Relaxed structures: AgInI4

In AgInI4 at 3 GPa, every In atom was replaced by Sc, Ga or Tl. Each began in the structure of AgInI4, and the atoms and the lattice relaxed at 3 GPa within its symmetry.

AgInI4 (I-4), at 3 GPa, relaxed in r2SCAN (our DFT code):
{"group": "I-4", "cell": {"a": 6.044, "c": 11.699}, "sites": [["Ag", "2a", 0, 0, 0], ["I", "8g", 0.2075, 0.7579, 0.3754], ["In", "2d", 0, 0.5, 0.75]]}

AgInI4 (I-4), at 3 GPa, relaxed in WC (GPAW):
{"group": "I-4", "cell": {"a": 5.926, "c": 11.41}, "sites": [["Ag", "2a", 0, 0, 0], ["I", "8g", 0.1972, 0.7555, 0.3765], ["In", "2d", 0, 0.5, 0.75]]}

AgInI4 (I-4), at 3 GPa, relaxed in r2SCAN+D3(BJ)-ATM (our DFT code):
{"group": "I-4", "cell": {"a": 6.01, "c": 11.587}, "sites": [["Ag", "2a", 0, 0, 0], ["I", "8g", 0.2044, 0.7572, 0.3754], ["In", "2d", 0, 0.5, 0.75]]}

AgScI4 (I-4), at 3 GPa, relaxed in r2SCAN (our DFT code):
{"group": "I-4", "cell": {"a": 6.102, "c": 11.424}, "sites": [["Ag", "2a", 0, 0, 0], ["I", "8g", 0.21, 0.7582, 0.3729], ["Sc", "2d", 0, 0.5, 0.75]]}

AgScI4 (I-4), at 3 GPa, relaxed in PBEsol (our DFT code):
{"group": "I-4", "cell": {"a": 6.006, "c": 10.976}, "sites": [["Ag", "2a", 0, 0, 0], ["I", "8g", 0.202, 0.7554, 0.3731], ["Sc", "2d", 0, 0.5, 0.75]]}

AgScI4 (I-4), at 3 GPa, relaxed in WC (GPAW):
{"group": "I-4", "cell": {"a": 6.021, "c": 10.922}, "sites": [["Ag", "2a", 0, 0, 0], ["I", "8g", 0.2007, 0.7562, 0.3728], ["Sc", "2d", 0, 0.5, 0.75]]}

AgScI4 (I-4), at 3 GPa, relaxed in r2SCAN+D3(BJ)-ATM (our DFT code):
{"group": "I-4", "cell": {"a": 6.077, "c": 11.261}, "sites": [["Ag", "2a", 0, 0, 0], ["I", "8g", 0.207, 0.7577, 0.3729], ["Sc", "2d", 0, 0.5, 0.75]]}

AgGaI4 (I-4), at 3 GPa, relaxed in r2SCAN (our DFT code):
{"group": "I-4", "cell": {"a": 6.018, "c": 11.33}, "sites": [["Ag", "2a", 0, 0, 0], ["Ga", "2d", 0, 0.5, 0.75], ["I", "8g", 0.223, 0.7753, 0.3716]]}

AgGaI4 (I-4), at 3 GPa, relaxed in PBEsol (our DFT code):
{"group": "I-4", "cell": {"a": 5.889, "c": 11.128}, "sites": [["Ag", "2a", 0, 0, 0], ["Ga", "2d", 0, 0.5, 0.75], ["I", "8g", 0.2147, 0.7722, 0.373]]}

AgGaI4 (I-4), at 3 GPa, relaxed in WC (GPAW):
{"group": "I-4", "cell": {"a": 5.904, "c": 11.115}, "sites": [["Ag", "2a", 0, 0, 0], ["Ga", "2d", 0, 0.5, 0.75], ["I", "8g", 0.2125, 0.772, 0.3731]]}

AgGaI4 (I-4), at 3 GPa, relaxed in r2SCAN+D3(BJ)-ATM (our DFT code):
{"group": "I-4", "cell": {"a": 5.973, "c": 11.259}, "sites": [["Ag", "2a", 0, 0, 0], ["Ga", "2d", 0, 0.5, 0.75], ["I", "8g", 0.2199, 0.7743, 0.3715]]}

AgTlI4 (I-4), at 3 GPa, relaxed in r2SCAN (our DFT code):
{"group": "I-4", "cell": {"a": 6.052, "c": 11.739}, "sites": [["Ag", "2a", 0, 0, 0], ["I", "8g", 0.1999, 0.7513, 0.3781], ["Tl", "2d", 0, 0.5, 0.75]]}

AgTlI4 (I-4), at 3 GPa, relaxed in PBEsol (our DFT code):
{"group": "I-4", "cell": {"a": 5.921, "c": 11.478}, "sites": [["Ag", "2a", 0, 0, 0], ["I", "8g", 0.1903, 0.7479, 0.3797], ["Tl", "2d", 0, 0.5, 0.75]]}

AgTlI4 (I-4), at 3 GPa, relaxed in WC (GPAW):
{"group": "I-4", "cell": {"a": 5.934, "c": 11.429}, "sites": [["Ag", "2a", 0, 0, 0], ["I", "8g", 0.1888, 0.7487, 0.3795], ["Tl", "2d", 0, 0.5, 0.75]]}

AgTlI4 (I-4), at 3 GPa, relaxed in r2SCAN+D3(BJ)-ATM (our DFT code):
{"group": "I-4", "cell": {"a": 6.021, "c": 11.612}, "sites": [["Ag", "2a", 0, 0, 0], ["I", "8g", 0.1968, 0.7506, 0.3782], ["Tl", "2d", 0, 0.5, 0.75]]}
